Relaxed surfaces of Ti2Co3Sn2 (R3m)

Miller indices refer to the conventional cell with roughly a = 4.2 Å, c = 20.5 Å. A slab's termination, or an adsorbate's site, needn't be the most stable one. Unless it was free, the lattice is the bulk crystal's, which may come from another functional.

A (11-20) slab (12 Co, 8 Sn and 8 Ti atoms), relaxed in r2SCAN:
28
Lattice="7.2575 0 0 -2.4204 6.885 0 0 0 21.0686" pbc="T T F"
Sn 3.638 5.207 7.092
Sn 1.121 1.682 7.226
Co 5.91 0.912 7.448
Ti 1.155 6.855 7.442
Co 3.562 2.564 7.465
Ti 6.003 3.386 7.483
Co 1.29 4.227 7.522
Ti 0.005 0.013 9.372
Co 2.434 0.831 9.421
Co 4.69 4.299 9.353
Co 2.388 6.004 9.403
Ti 2.274 3.393 9.489
Sn -0.13 5.107 9.502
Sn 4.876 1.751 9.562
Sn 3.666 5.193 11.507
Sn 1.08 1.665 11.566
Co 1.224 4.273 11.647
Ti 1.064 6.835 11.579
Co 5.901 0.856 11.716
Co 3.598 2.561 11.666
Ti -1.206 3.456 11.697
Co 2.5 0.784 13.546
Ti 2.365 3.413 13.626
Co 4.7 4.354 13.621
Co 2.351 6.006 13.604
Ti 4.793 6.828 13.586
Sn -0.089 5.124 13.843
Sn 4.848 1.765 13.976

A (11-20) slab with F added as an adsorbate (12 Co, 1 F, 8 Sn and 8 Ti atoms, net moment 0.4 μB), relaxed in r2SCAN with the first 14 atoms held:
29
Lattice="7.2575 0 0 -2.4204 6.885 0 0 0 21.0686" pbc="T T F"
Sn 3.638 5.207 5.842
Sn 1.121 1.682 5.976
Co 5.91 0.912 6.198
Co 3.562 2.564 6.215
Ti 6.003 3.386 6.233
Ti 1.155 6.855 6.192
Co 1.29 4.227 6.272
Ti 0.005 0.013 8.122
Co 4.69 4.299 8.103
Co 2.434 0.831 8.171
Ti 2.274 3.393 8.239
Co 2.388 6.004 8.153
Sn 4.876 1.751 8.312
Sn -0.13 5.107 8.252
Sn 1.086 1.645 10.232
Sn 3.663 5.215 10.296
Ti 1.091 6.845 10.312
Co 3.563 2.583 10.441
Co 1.205 4.27 10.422
Co 5.91 0.89 10.492
Ti 6.037 3.446 10.454
Co 2.499 0.805 12.343
Ti 7.172 0.111 12.418
Ti 2.239 3.424 12.445
Co 2.319 6.054 12.387
Co 4.617 4.436 12.463
Sn -0.167 5.184 12.532
Sn 4.814 1.846 12.714
F 1.122 1.908 13.363

A (11-20) slab with F added as an adsorbate (12 Co, 1 F, 8 Sn and 8 Ti atoms, net moment 0.4 μB), relaxed in r2SCAN with the first 14 atoms held:
29
Lattice="7.2575 0 0 -2.4204 6.885 0 0 0 21.0686" pbc="T T F"
Sn 3.638 5.207 5.842
Sn 1.121 1.682 5.976
Co 5.91 0.912 6.198
Co 3.562 2.564 6.215
Ti 6.003 3.386 6.233
Ti 1.155 6.855 6.192
Co 1.29 4.227 6.272
Ti 0.005 0.013 8.122
Co 4.69 4.299 8.103
Co 2.434 0.831 8.171
Ti 2.274 3.393 8.239
Co 2.388 6.004 8.153
Sn 4.876 1.751 8.312
Sn -0.13 5.107 8.252
Sn 1.066 1.647 10.312
Sn 3.693 5.236 10.278
Ti 1.065 6.831 10.338
Co 3.572 2.588 10.38
Ti -1.21 3.46 10.445
Co 1.244 4.266 10.387
Co 5.883 0.898 10.496
Co 2.513 0.74 12.242
Ti 2.371 3.435 12.364
Co 4.718 4.35 12.371
Co 2.348 5.98 12.371
Ti -2.342 6.858 12.504
Sn 4.788 1.807 12.648
Sn -0.07 5.087 12.577
F 0.056 0.686 14.151
